Relaxed surfaces of Y2FeSbO7 (Imma)

Miller indices refer to the conventional cell with roughly a = 7.3 Å, b = 7.4 Å, c = 10.3 Å. A slab's termination, or an adsorbate's site, needn't be the most stable one. Unless it was free, the lattice is the bulk crystal's, which may come from another functional.

A (010) slab (4 Fe, 28 O, 4 Sb and 8 Y atoms), relaxed in RPBE with the first 28 atoms held:
44
Lattice="7.2535 0 0 0 10.3882 0 0 0 23.2884" pbc="T T F"
O 1.594 6.5 6.429
O 5.66 6.501 6.43
Sb 0 5.308 6.727
Y 3.627 4.989 6.868
O 1.468 3.9 6.953
O 5.785 3.9 6.953
O 3.627 3.29 8.364
O 3.627 6.358 8.518
O 3.627 9.363 8.536
O 0 1.92 8.567
Fe 1.708 2.693 8.593
Fe 5.545 2.693 8.593
O 0 6.018 8.57
Y 1.834 7.844 8.563
Y 5.419 7.845 8.563
O 0 8.977 8.676
O 2.128 1.302 10.137
O 5.125 1.302 10.137
O 1.498 3.892 10.137
O 5.755 3.892 10.137
Y 0 0 10.394
Sb 3.627 0 10.394
Sb 0 5.194 10.394
Y 3.627 5.194 10.394
O 1.498 6.497 10.651
O 5.755 6.497 10.651
O 2.128 9.086 10.651
O 5.125 9.086 10.651
O 3.627 3.785 12.114
O 3.624 0.825 12.219
Y 1.793 2.652 12.223
Y 5.461 2.652 12.227
O 3.627 7.112 12.22
Fe 1.918 7.887 12.194
Fe 5.334 7.887 12.194
O 0 1.166 12.27
O 0 4.17 12.252
O 0 8.489 12.42
O 2.161 9.091 13.831
O 5.095 9.093 13.831
Y 0.002 10.186 13.919
Sb 3.627 0.112 14.061
O 2.031 1.302 14.36
O 5.222 1.304 14.358
